Relaxed structures from a DFT study of one triplet O2 molecule in organosilicate glass (SiCOH) with one methyl group to each Si (modelled as Si22C22O33H66)

They can include metastable forms, forms that only their symmetry keeps from distorting, and reference structures, such as a clean host or a free molecule. Many lattices were held, and may come from another functional. Learned potentials proposed many of the starting structures, and made any amorphous part.

A cell of the film with one added O2 (22 C, 66 H, 35 O and 22 Si atoms, net moment 2 μB), relaxed in r2SCAN+rVV10:
145
Lattice="11.8319 -0.1017 0.5703 -0.1065 12.2159 -0.0664 0.5727 -0.072 11.2829" pbc="T T T"
H 1.635 7.747 0.238
H 6.016 5.229 0.336
H 2.649 6.294 0.385
Si 1.715 0.915 0.466
H 9.691 -0.06 0.695
O 5.233 1.793 0.685
H 11.344 1.847 0.806
O 11.658 5.059 0.758
H 4.795 6.416 0.787
H 8.332 4.32 0.87
C 1.939 6.94 0.91
O 1.134 11.647 0.867
C 5.344 5.538 1.141
Si 7.371 11.232 1.119
H 4.625 4.733 1.328
Si 0.482 5.962 1.451
O 7.341 9.648 1.468
C 8.998 12.005 1.539
Si 8.249 8.335 1.739
H 3.279 9.662 1.741
O 2.134 1.788 1.776
H 2.458 7.374 1.77
O 0.069 9.455 1.838
O 6.124 11.937 1.924
H 8.966 0.764 2.082
Si 5.682 1.242 2.139
Si 1.081 10.68 2.179
H 9.589 11.377 2.211
O 7.334 7.157 2.318
H 9.75 3.474 2.626
O 0.929 4.856 2.556
C 2.778 10.105 2.609
O 6.862 2.16 2.722
Si 6.274 5.984 2.662
O 11.178 6.818 2.677
O 9.38 8.716 2.841
H 3.402 10.94 2.952
O 4.383 1.296 3.122
Si 2.9 1.96 3.184
Si 10.914 8.328 3.217
O 7.083 4.737 3.295
H 2.757 9.363 3.415
O 0.419 11.501 3.432
O 3.008 3.539 3.535
H 5.61 9.476 3.464
C 9.392 3.166 3.613
Si 7.545 3.246 3.743
H 9.778 2.162 3.816
O 5.271 6.546 3.806
Si 1.879 4.69 3.859
O 2.679 6.082 4.138
H 9.839 3.853 4.342
O 2.049 1.258 4.356
H 6.975 8.91 4.432
C 6.109 9.576 4.431
H 6.462 10.608 4.505
O 8.597 -0.086 4.737
H 0.462 8.371 4.665
Si 1.006 0.094 4.825
O 9.081 11.069 4.826
Si 4.067 6.513 4.886
C 11.224 8.402 5.031
C 0.846 4.232 5.312
O 3.885 8.033 5.439
H 5.863 2.696 5.453
C 6.945 2.864 5.454
H 10.687 7.601 5.548
H 10.92 9.355 5.471
H 11.991 3.32 5.623
H 0.248 5.09 5.641
H 10.749 1.328 5.669
H 7.416 1.952 5.837
Si 4.966 9.208 5.814
O 1.677 11.316 5.774
H 4.453 4.313 5.928
H 3.95 1.319 6.071
H 7.163 3.672 6.159
H 1.458 3.898 6.155
O 4.154 10.543 6.21
C 11.406 0.719 6.295
C 4.403 5.349 6.277
H 8.404 7.612 6.26
H 9.132 6.003 6.426
H 7.375 6.189 6.395
H 10.803 -0.078 6.743
H 5.346 5.579 6.784
C 8.304 6.641 6.755
Si 2.93 11.41 6.835
C 3.634 0.94 7.047
H 3.608 5.413 7.026
H 11.775 1.351 7.11
O 5.821 8.712 7.112
H 7.168 11.518 7.071
H 2.864 1.614 7.443
H 9.537 3.226 7.447
H 4.497 0.969 7.717
H 8.417 10.534 7.848
H 1.61 5.702 7.94
H 8.595 0.089 8.019
C 7.814 11.445 7.953
H 8.183 2.455 8.291
H 1.978 9.696 8.329
C 9.201 2.841 8.416
C 2.399 10.699 8.454
Si 8.332 6.83 8.591
H 9.851 1.999 8.683
H 1.795 4.121 8.715
H 3.386 7.918 8.749
Si 5.779 8.566 8.731
H 4.351 3.044 8.769
C 1.7 5.195 8.906
H 1.631 11.322 8.923
O 9.7 7.603 9.009
H 4.466 6.597 9.239
O 7.092 7.712 9.152
H 3.241 10.642 9.152
O 8.269 5.375 9.322
C 4.289 7.675 9.316
H 11.489 9.974 9.267
H 2.619 5.541 9.383
O 5.838 10.04 9.423
Si 6.776 11.37 9.471
O 5.93 0.473 9.617
H 5.807 3.604 9.609
C 4.838 3.11 9.746
Si 9.261 4.136 9.735
O 10.792 4.7 9.819
H 0.574 1.092 10.003
C 10.97 9.812 10.217
H 10.072 10.439 10.214
H 4.231 3.759 10.387
H 4.101 7.91 10.365
Si 10.487 8.049 10.362
Si 5.045 1.465 10.548
H 1.266 2.661 10.474
Si 12.044 5.467 10.488
O 11.793 7.083 10.501
O 3.618 0.722 10.815
C 0.93 1.69 10.849
O 7.7 11.338 10.803
H 11.628 10.135 11.031
H 7.755 3.114 11.425
C 8.786 3.475 11.385
O 9.518 7.777 11.646
H 9.44 2.637 11.655

A cell of the film with one added O2 (22 C, 66 H, 35 O and 22 Si atoms, net moment 2 μB), relaxed in r2SCAN+rVV10:
145
Lattice="11.8319 -0.1017 0.5703 -0.1065 12.2159 -0.0664 0.5727 -0.072 11.2829" pbc="T T T"
H 1.68 7.776 0.33
H 7.919 3.575 0.419
Si 1.741 0.986 0.456
H 2.655 6.313 0.579
O 5.187 1.968 0.699
O 1.135 11.676 0.679
H 4.787 6.402 0.775
H 11.329 1.821 0.86
O 11.654 5.15 0.918
C 5.478 5.586 1.008
H 4.905 4.657 1.095
C 1.947 7 1.053
Si 7.372 11.367 1.197
O 7.239 9.77 1.441
H 9.815 11.516 1.456
Si 0.463 6.067 1.606
H 3.244 9.73 1.632
H 9.139 0.877 1.746
Si 8.124 8.454 1.747
O 0.012 9.543 1.741
O 2.163 1.697 1.861
H 2.46 7.47 1.897
C 8.945 12.023 1.885
O 6.064 12.064 1.89
Si 1.049 10.763 2.027
Si 5.693 1.389 2.122
H 9.958 3.207 2.434
O 7.155 7.38 2.432
C 2.739 10.184 2.49
O 6.938 2.255 2.64
Si 6.4 5.952 2.554
O 0.875 4.976 2.738
O 7.526 4.824 2.846
O 11.153 6.945 2.793
O 9.31 8.845 2.778
H 3.361 11.027 2.82
H 8.985 11.881 2.971
O 4.46 1.438 3.176
Si 10.841 8.489 3.187
O 0.391 11.679 3.212
Si 2.924 1.95 3.26
H 2.725 9.454 3.307
C 9.577 3.04 3.448
Si 7.759 3.361 3.529
O 2.924 3.529 3.603
H 9.847 2.026 3.755
O 5.424 6.008 3.849
Si 1.898 4.746 3.974
H 5.797 10.563 4.003
H 10.103 3.75 4.098
O 2.797 6.089 4.189
O 2.167 1.154 4.445
H 7.015 9.402 4.551
Si 1.011 0.033 4.711
H 0.298 8.848 4.682
Si 4.245 6.445 4.862
C 6.249 10.109 4.891
C 11.068 8.731 4.994
O 4.273 8.056 5.068
C 7.058 3.307 5.24
H 5.974 3.448 5.197
H 0.241 3.528 5.304
H 10.631 9.675 5.335
C 0.939 4.349 5.492
H 6.743 10.901 5.463
O 1.535 11.011 5.466
H 10.597 7.916 5.551
H 10.946 1.469 5.684
H 7.248 2.333 5.705
H 0.356 5.218 5.82
H 7.478 4.082 5.887
Si 4.993 9.25 5.916
C 11.441 0.654 6.219
H 1.592 4.047 6.317
H 1.838 8.021 6.316
H 10.686 -0.108 6.437
O 5.233 0.807 6.411
H 4.224 4.484 6.357
H 9.138 6.243 6.39
H 7.372 6.349 6.384
H 8.337 7.821 6.357
O 3.857 10.283 6.44
O 4.305 1.596 6.527
C 4.401 5.559 6.474
C 8.283 6.81 6.774
Si 2.267 10.4 6.79
H 5.386 5.687 6.931
H 9.971 4.049 7.101
C 1.571 8.711 7.126
H 11.8 1.048 7.176
H 3.66 5.942 7.184
O 5.679 8.576 7.231
H 0.478 8.72 7.203
H 7.838 0.12 7.277
H 8.755 2.825 7.494
H 10.447 2.576 7.945
C 9.656 3.326 7.861
H 8.883 11.203 7.941
H 2.662 0.318 8.037
H 1.569 5.787 8.086
H 1.963 8.301 8.063
C 8.244 12.072 8.141
C 2.054 11.585 8.192
H 0.994 11.797 8.37
H 8.998 0.69 8.487
Si 8.311 6.876 8.619
H 4.342 3.003 8.673
Si 5.883 8.732 8.836
H 1.87 4.263 8.934
C 1.694 5.335 9.074
O 9.663 7.678 9.056
H 2.474 11.21 9.13
O 7.025 7.65 9.237
O 6.367 10.235 9.182
O 8.314 5.388 9.28
H 11.474 10.004 9.418
H 5.786 3.673 9.451
Si 9.363 4.144 9.492
H 2.588 5.766 9.533
Si 7.059 11.661 9.486
C 4.834 3.165 9.637
H 3.948 7.399 9.558
H 3.59 9.138 9.636
O 6.005 0.577 9.676
C 4.363 8.381 9.801
H 0.709 1.455 9.964
O 10.786 4.735 10.014
H 4.208 3.848 10.223
H 7.809 2.472 10.441
Si 10.395 8.102 10.45
C 10.935 9.853 10.358
H 10.085 10.542 10.369
Si 5.067 1.579 10.54
Si 12.017 5.547 10.651
O 11.7 7.149 10.651
O 3.641 0.839 10.801
H 1.252 2.918 10.822
C 8.718 2.982 10.766
C 0.966 1.87 10.944
H 4.606 8.386 10.869
O 7.887 11.587 10.882
H 9.47 2.213 10.979
H 11.615 10.113 11.175
H 6.738 5.416 11.443
O 9.342 7.806 11.662

A cell of the film with one added O2 (22 C, 66 H, 35 O and 22 Si atoms, net moment 2 μB), relaxed in r2SCAN+rVV10:
145
Lattice="11.8319 -0.1017 0.5703 -0.1065 12.2159 -0.0664 0.5727 -0.072 11.2829" pbc="T T T"
H 1.876 7.523 0.111
H 2.782 6.013 0.358
H 7.219 3.744 0.499
O 8.799 7.88 0.454
H 3.374 9.481 0.452
Si 1.865 1.023 0.664
O 5.434 2.047 0.749
H 8.878 3.18 0.708
O 11.673 5.037 0.767
C 2.112 6.737 0.833
H 5.073 6.964 0.815
H 8.504 4.89 0.944
H 5.046 5.196 0.958
C 5.687 6.082 1.033
O 1.252 11.734 0.955
H 11.707 2.326 1.115
Si 7.507 11.359 1.263
H 9.263 0.963 1.389
Si 0.595 5.897 1.434
C 3.346 9.88 1.469
H 4.06 10.712 1.511
H 9.963 11.61 1.526
H 2.654 7.186 1.668
O 7.48 9.804 1.739
C 9.176 -0.028 1.846
O 0.497 9.393 1.795
Si 8.399 8.479 1.909
Si 1.679 10.5 1.936
O 6.229 12.125 1.941
O 2.223 1.789 2.055
Si 5.865 1.45 2.196
H 3.711 9.108 2.156
O 1.018 4.806 2.567
H 9.785 3.947 2.733
Si 6.373 6.266 2.732
O 11.374 6.846 2.66
O 7.584 7.361 2.733
O 9.735 8.899 2.724
O 7.085 2.313 2.787
H 9.166 0.114 2.931
O 4.601 1.505 3.21
Si 11.221 8.387 3.151
Si 3.074 2.001 3.408
O 6.905 4.89 3.391
O 1.738 11.022 3.478
C 9.438 3.637 3.722
O 5.203 6.835 3.7
H 11.453 0.914 3.839
Si 7.598 3.48 3.821
O 3.045 3.578 3.776
H 4.828 10.719 3.818
Si 1.896 4.736 3.937
H 9.927 2.69 3.972
H 6.205 9.628 4.002
O 2.679 6.149 4.173
H 9.787 4.391 4.438
C 5.542 10.312 4.539
O 2.39 1.159 4.61
H 0.688 8.381 4.626
Si 1.228 12.121 4.567
H 10.66 11.761 4.66
C 11.464 0.386 4.799
Si 4.075 6.677 4.848
H 6.142 11.15 4.909
C 11.471 8.492 4.965
C 0.784 4.353 5.352
O 3.818 8.172 5.425
H 11.237 9.479 5.373
H 6.007 2.682 5.543
C 7.066 2.963 5.522
H 10.853 7.758 5.488
H 11.085 1.065 5.571
H 12.007 3.369 5.702
H 7.641 2.079 5.824
H 4.808 4.54 5.808
Si 4.675 9.479 5.916
O 1.221 11.458 6.035
H 11.938 5.088 6.127
C 4.575 5.532 6.204
H 8.541 7.737 6.213
H 7.232 3.737 6.278
H 1.355 4.148 6.262
H 7.665 6.209 6.271
H 9.425 6.213 6.438
O 3.61 10.475 6.618
H 5.453 5.902 6.744
C 8.51 6.757 6.7
H 1.703 8.239 6.665
H 3.765 5.418 6.934
O 5.768 9.026 7.047
Si 2.075 10.619 7.155
H 7.387 11.584 7.198
C 1.276 8.954 7.373
O 0.425 1.975 7.65
H 9.42 2.854 7.811
H 12.03 8.898 7.761
H 1.603 5.87 7.973
H 8.608 10.587 8
C 8.018 11.509 8.09
H 8.816 0.137 8.161
O 11.554 0.895 8.44
H 3.765 7.337 8.438
H 1.424 8.557 8.382
H 2.675 0.396 8.544
Si 8.348 6.924 8.528
H 7.915 2.526 8.688
H 4.49 2.837 8.692
H 1.855 4.276 8.704
Si 5.774 8.716 8.651
C 2.2 11.606 8.707
C 8.981 2.746 8.809
C 1.711 5.339 8.925
O 6.952 7.639 8.926
O 9.582 7.823 9.103
C 4.177 8.002 9.201
H 1.257 11.701 9.247
H 9.444 1.88 9.293
O 8.352 5.472 9.256
H 2.61 5.712 9.419
H 3.434 8.775 9.414
H 2.929 11.148 9.384
H 5.848 3.642 9.496
O 6.055 10.071 9.506
H 11.523 10.064 9.595
Si 6.968 11.413 9.601
C 4.924 3.077 9.668
O 6.094 0.488 9.812
O 10.836 4.652 9.788
Si 9.249 4.242 9.855
H 4.33 7.418 10.113
H 4.228 3.744 10.191
H 1.479 2.64 10.432
Si 12.025 5.481 10.507
Si 10.389 8.105 10.489
C 10.993 9.837 10.52
O 11.641 7.066 10.585
H 10.152 10.534 10.592
Si 5.217 1.555 10.661
O 7.908 11.338 10.929
O 3.812 0.852 11.082
H 12.302 1.084 11.065
C 1.089 1.86 11.092
H 11.677 10.014 11.357
H 7.028 5.946 11.543
C 8.838 3.937 11.62

A cell of the film with one added O2 (22 C, 66 H, 35 O and 22 Si atoms, net moment 2 μB), relaxed in r2SCAN+rVV10:
145
Lattice="11.8319 -0.1017 0.5703 -0.1065 12.2159 -0.0664 0.5727 -0.072 11.2829" pbc="T T T"
H 1.88 7.513 0.117
H 2.781 6.002 0.37
H 3.362 9.479 0.446
H 7.199 3.747 0.483
O 8.807 7.896 0.451
Si 1.863 1.017 0.675
H 8.858 3.178 0.689
O 5.422 2.065 0.762
O 11.672 5.033 0.772
C 2.111 6.729 0.841
H 5.069 6.972 0.809
H 8.485 4.886 0.943
H 5.039 5.204 0.945
C 5.681 6.088 1.022
O 1.243 11.731 0.966
H 11.71 2.328 1.107
Si 7.5 11.363 1.256
H 9.249 0.974 1.351
Si 0.594 5.89 1.441
C 3.341 9.877 1.464
H 4.055 10.709 1.502
H 9.957 11.626 1.494
H 2.653 7.179 1.677
O 7.485 9.812 1.746
C 9.17 -0.013 1.819
O 0.495 9.384 1.8
Si 8.4 8.484 1.908
Si 1.675 10.493 1.94
O 6.222 12.13 1.933
O 2.218 1.783 2.067
H 3.71 9.104 2.148
Si 5.861 1.454 2.202
O 1.014 4.795 2.571
H 9.789 3.928 2.699
Si 6.37 6.267 2.721
O 11.373 6.838 2.671
O 7.577 7.365 2.723
O 9.734 8.894 2.733
O 7.085 2.309 2.793
H 9.173 0.14 2.903
O 4.6 1.503 3.22
Si 11.221 8.381 3.159
Si 3.071 1.993 3.42
O 6.909 4.891 3.376
O 1.738 11.01 3.484
C 9.447 3.64 3.696
O 5.197 6.826 3.692
H 11.456 0.895 3.832
Si 7.608 3.486 3.812
O 3.035 3.569 3.792
H 4.848 10.67 3.795
Si 1.887 4.728 3.943
H 9.936 2.697 3.963
H 6.23 9.592 4.017
O 2.672 6.142 4.173
H 9.802 4.408 4.394
C 5.555 10.281 4.532
O 2.391 1.145 4.619
H 0.689 8.383 4.636
Si 1.226 12.109 4.572
H 10.654 11.76 4.674
C 11.465 0.381 4.799
Si 4.072 6.666 4.843
H 6.145 11.13 4.895
C 11.471 8.489 4.973
C 0.77 4.357 5.357
O 3.818 8.158 5.427
H 11.232 9.475 5.381
C 7.094 2.984 5.523
H 10.857 7.752 5.497
H 11.095 1.074 5.562
H 6.037 2.7 5.56
H 11.978 3.383 5.706
H 7.676 2.105 5.828
H 4.822 4.528 5.788
Si 4.676 9.466 5.912
O 1.213 11.446 6.04
H 11.937 5.102 6.134
C 4.576 5.513 6.192
H 8.557 7.761 6.217
H 7.267 3.767 6.269
H 1.336 4.139 6.267
H 7.644 6.255 6.285
H 9.404 6.215 6.438
O 3.612 10.475 6.596
H 5.447 5.888 6.74
C 8.506 6.783 6.707
H 1.729 8.228 6.694
H 3.762 5.384 6.915
O 5.758 9.016 7.055
Si 2.084 10.617 7.155
H 7.363 11.597 7.197
C 1.294 8.95 7.392
O 0.376 1.878 7.606
H 9.441 2.893 7.798
H 12.049 8.885 7.775
H 1.594 5.863 7.973
H 8.579 10.591 7.995
C 7.994 11.515 8.088
H 8.796 0.14 8.162
H 3.804 7.295 8.445
H 1.441 8.566 8.405
H 2.685 0.407 8.526
O 11.517 0.822 8.51
Si 8.364 6.954 8.536
H 7.918 2.563 8.645
H 4.441 2.838 8.716
H 1.844 4.272 8.711
Si 5.773 8.728 8.661
C 2.232 11.612 8.7
C 8.983 2.778 8.787
C 1.705 5.337 8.928
O 6.994 7.707 8.954
O 9.626 7.819 9.1
C 4.204 7.957 9.217
H 9.434 1.907 9.272
O 8.34 5.498 9.258
H 1.303 11.693 9.265
H 2.607 5.709 9.416
H 2.985 11.165 9.358
H 5.809 3.652 9.495
H 3.439 8.704 9.452
O 5.999 10.105 9.498
H 11.546 10.077 9.601
Si 6.946 11.425 9.6
C 4.89 3.085 9.684
O 6.098 0.517 9.821
Si 9.238 4.265 9.849
O 10.823 4.682 9.795
H 4.384 7.362 10.117
H 4.199 3.751 10.215
H 1.491 2.628 10.426
Si 12.025 5.49 10.517
Si 10.41 8.117 10.495
C 11.005 9.852 10.521
O 11.664 7.081 10.611
H 10.159 10.543 10.577
Si 5.207 1.567 10.676
O 7.891 11.321 10.922
O 3.815 0.841 11.101
H 12.31 1.075 11.065
C 1.095 1.855 11.091
H 11.677 10.04 11.366
H 7.022 5.954 11.531
C 8.819 3.94 11.609

A cell of the film (22 C, 66 H, 33 O and 22 Si atoms), relaxed in r2SCAN+rVV10:
143
Lattice="11.8319 -0.1017 0.5703 -0.1065 12.2159 -0.0664 0.5727 -0.072 11.2829" pbc="T T T"
H 1.735 7.769 0.293
Si 1.736 1.033 0.433
O 8.771 7.869 0.39
H 8.281 3.463 0.486
O 5.237 1.929 0.589
H 2.715 6.316 0.582
H 4.928 6.34 0.725
O 1.117 11.729 0.664
H 11.373 1.991 0.879
O 11.687 5.15 0.892
C 1.991 7.003 1.031
C 5.565 5.517 1.064
H 4.941 4.626 1.195
Si 7.447 11.389 1.223
H 3.257 9.767 1.535
O 7.282 9.793 1.456
H 9.886 11.538 1.496
Si 0.497 6.077 1.575
O 0.042 9.573 1.727
H 9.206 0.887 1.842
O 2.171 1.753 1.83
Si 8.15 8.464 1.759
H 2.481 7.489 1.879
C 9.014 12.026 1.945
O 6.133 12.102 1.888
Si 5.735 1.424 2.043
Si 1.075 10.798 2.001
C 2.781 10.227 2.407
O 6.956 2.344 2.531
O 7.18 7.398 2.454
Si 6.425 5.976 2.624
H 9.969 3.198 2.735
O 0.897 5.002 2.728
O 11.188 6.967 2.741
H 3.409 11.077 2.704
O 9.346 8.857 2.778
O 7.533 4.869 3.046
H 9.054 11.843 3.024
O 4.497 1.503 3.087
Si 2.961 1.999 3.215
Si 10.882 8.502 3.167
H 2.8 9.507 3.232
O 0.445 11.7 3.211
Si 7.674 3.347 3.613
O 2.953 3.573 3.586
C 9.487 3.001 3.7
O 5.395 6.112 3.868
H 5.644 10.559 3.914
H 9.706 1.969 3.988
Si 1.91 4.774 3.973
O 2.783 6.128 4.228
O 2.25 1.175 4.411
H 9.955 3.672 4.43
H 6.972 9.556 4.511
Si 1.107 0.044 4.697
H 0.356 8.76 4.659
C 6.15 10.212 4.819
Si 4.225 6.513 4.899
C 11.126 8.716 4.974
H 5.704 3.281 5.064
O 4.229 8.123 5.133
C 6.777 3.128 5.222
H 0.262 3.515 5.282
H 10.753 9.685 5.321
H 6.581 11.085 5.322
O 1.66 11.011 5.414
C 0.945 4.345 5.48
H 10.602 7.931 5.527
H 6.911 2.109 5.604
H 11.015 1.426 5.692
H 0.349 5.203 5.811
Si 5.005 9.315 5.938
H 7.112 3.828 5.993
C 11.568 0.666 6.25
H 1.599 4.049 6.308
H 8.283 7.598 6.329
H 4.307 4.549 6.399
H 7.527 6.008 6.376
H 9.289 6.145 6.439
H 1.891 8.044 6.447
C 4.426 5.632 6.507
H 10.855 -0.105 6.561
O 3.898 10.308 6.589
C 8.353 6.602 6.779
Si 2.287 10.449 6.814
H 5.407 5.821 6.952
H 9.982 3.988 7.085
H 0.446 8.811 7.112
H 11.968 1.137 7.154
H 3.674 5.98 7.222
O 5.832 8.659 7.178
C 1.539 8.787 7.172
H 7.794 0.015 7.285
H 8.687 2.846 7.471
H 10.368 2.444 7.841
C 9.639 3.256 7.824
H 8.968 11.239 7.936
H 2.611 0.414 7.992
H 1.677 5.854 8.102
C 8.253 12.044 8.137
H 1.804 8.441 8.177
C 1.99 11.689 8.152
H 0.921 11.902 8.261
H 8.925 0.731 8.444
H 4.525 2.728 8.438
Si 8.311 6.736 8.621
Si 5.967 8.657 8.8
H 2.014 4.329 8.929
C 1.793 5.389 9.087
O 9.575 7.671 9.059
H 2.356 11.344 9.124
H 5.993 3.377 9.187
O 6.927 7.397 9.157
H 3.78 7.632 9.306
O 6.674 10.023 9.299
C 5.003 2.958 9.396
O 8.413 5.288 9.356
H 11.487 9.966 9.407
Si 9.466 4.04 9.489
Si 7.155 11.545 9.526
H 2.656 5.844 9.579
H 3.761 9.388 9.581
O 5.961 0.298 9.712
C 4.364 8.479 9.677
H 4.417 3.744 9.887
O 10.925 4.619 9.927
H 0.624 1.421 10
C 10.939 9.813 10.341
Si 10.362 8.072 10.427
H 10.105 10.52 10.36
Si 5.105 1.458 10.457
H 7.893 2.483 10.606
Si 12.069 5.52 10.613
O 11.655 7.096 10.588
H 1.302 2.925 10.662
H 4.553 8.318 10.743
O 3.626 0.862 10.769
C 8.892 2.882 10.799
C 0.967 1.917 10.914
H 9.579 2.033 10.89
O 8.005 11.627 10.909
H 11.62 10.048 11.165
H 6.859 5.242 11.547

A cell of the film (22 C, 66 H, 33 O and 22 Si atoms), relaxed in r2SCAN+rVV10:
143
Lattice="11.8319 -0.1017 0.5703 -0.1065 12.2159 -0.0664 0.5727 -0.072 11.2829" pbc="T T T"
H 1.86 7.721 0.313
Si 1.744 1.096 0.413
H 6.605 5.113 0.429
H 5.33 6.323 0.416
O 8.775 7.94 0.432
O 5.272 1.908 0.573
H 8.583 3.439 0.577
O 1.147 11.782 0.642
H 2.815 6.267 0.684
O 11.753 5.169 0.825
H 11.421 2.145 0.914
C 5.762 5.508 1.006
H 5.014 4.711 1.097
C 2.066 6.965 1.077
Si 7.453 11.395 1.346
Si 0.525 6.072 1.541
H 3.309 9.764 1.471
O 7.28 9.802 1.627
H 9.9 11.575 1.601
O 0.119 9.584 1.679
O 2.174 1.821 1.81
Si 8.202 8.484 1.841
H 9.196 0.92 1.901
H 2.511 7.465 1.942
Si 1.137 10.82 1.956
C 9.023 12.062 2.039
O 6.269 -0.05 2.061
Si 5.741 1.483 2.06
C 2.854 10.265 2.331
O 6.923 2.473 2.522
O 7.345 7.328 2.545
H 9.701 3.879 2.632
O 11.208 6.988 2.641
H 3.486 11.13 2.57
O 0.829 4.997 2.722
Si 6.287 6.102 2.664
O 9.426 8.91 2.812
O 4.485 1.592 3.08
Si 10.967 8.515 3.132
H 9.072 11.914 3.123
Si 2.943 2.072 3.205
H 2.894 9.585 3.189
O 0.509 11.686 3.188
O 5.016 6.665 3.497
C 9.376 3.459 3.591
O 2.913 3.643 3.598
O 6.961 4.922 3.553
H 9.827 2.466 3.691
Si 7.531 3.406 3.73
Si 1.804 4.783 4.001
H 5.276 10.619 3.977
O 2.587 6.172 4.344
O 2.23 1.235 4.391
H 9.795 4.103 4.373
H 6.632 9.572 4.4
H 0.523 8.643 4.581
Si 1.122 0.069 4.674
Si 4.083 6.637 4.817
C 5.872 10.245 4.813
C 11.289 8.664 4.933
H 5.882 2.428 5.279
C 6.943 2.694 5.339
H 10.976 9.637 5.323
H 6.387 11.1 5.266
O 3.984 8.16 5.381
O 1.71 11.082 5.433
C 0.812 4.269 5.462
H 10.741 7.889 5.478
H 10.927 1.34 5.556
H 7.5 1.779 5.575
H 11.963 3.351 5.783
H 4.782 4.483 5.78
C 4.689 5.51 6.143
Si 4.858 9.364 6.061
C 11.516 0.647 6.165
H 7.072 3.39 6.173
H 1.454 3.934 6.284
H 8.219 7.408 6.291
H 12.045 5.01 6.398
H 7.826 5.691 6.433
H 10.74 12.06 6.427
H 5.662 5.832 6.525
H 9.507 6.221 6.55
H 1.755 8.142 6.589
C 8.477 6.482 6.817
O 3.809 10.343 6.826
Si 2.188 10.542 6.903
H 3.989 5.511 6.988
H 11.856 1.185 7.054
H 9.844 3.889 7.074
O 5.851 8.753 7.2
C 1.366 8.917 7.257
H 7.69 12.028 7.304
H 8.622 2.744 7.641
H 12.113 8.86 7.685
H 10.336 2.395 7.874
C 9.59 3.194 7.88
H 2.474 0.537 8.043
H 1.801 6.006 8.078
H 9.017 11.148 8.079
C 1.819 11.826 8.179
C 8.26 11.925 8.233
H 0.749 12.058 8.204
H 4.729 2.604 8.336
H 1.55 8.605 8.291
H 8.882 0.653 8.49
Si 8.332 6.703 8.646
Si 5.974 8.61 8.819
H 2.092 4.445 8.859
C 1.874 5.502 9.048
H 6.195 3.214 9.121
O 6.881 7.288 9.085
O 9.506 7.743 9.098
H 3.702 7.716 9.15
H 2.104 11.484 9.178
C 5.174 2.859 9.304
O 8.503 5.296 9.445
O 6.736 9.895 9.445
H 11.414 10.054 9.418
Si 9.545 4.034 9.524
H 2.722 5.925 9.592
C 4.342 8.452 9.642
H 3.824 9.418 9.635
Si 7.171 11.439 9.633
H 4.612 3.7 9.727
O 5.948 0.157 9.789
O 11.039 4.609 9.838
H 0.524 1.39 10.074
Si 5.151 1.412 10.442
Si 10.341 8.118 10.445
C 10.934 9.854 10.377
H 1.307 2.919 10.52
H 10.106 10.56 10.49
Si 12.124 5.565 10.553
O 11.619 7.113 10.56
O 3.627 0.94 10.739
H 4.476 8.15 10.685
H 7.995 2.58 10.799
C 0.955 1.959 10.903
H 9.662 1.991 10.874
C 9.039 2.894 10.881
O 8.003 11.581 11.022
H 11.668 10.051 11.165
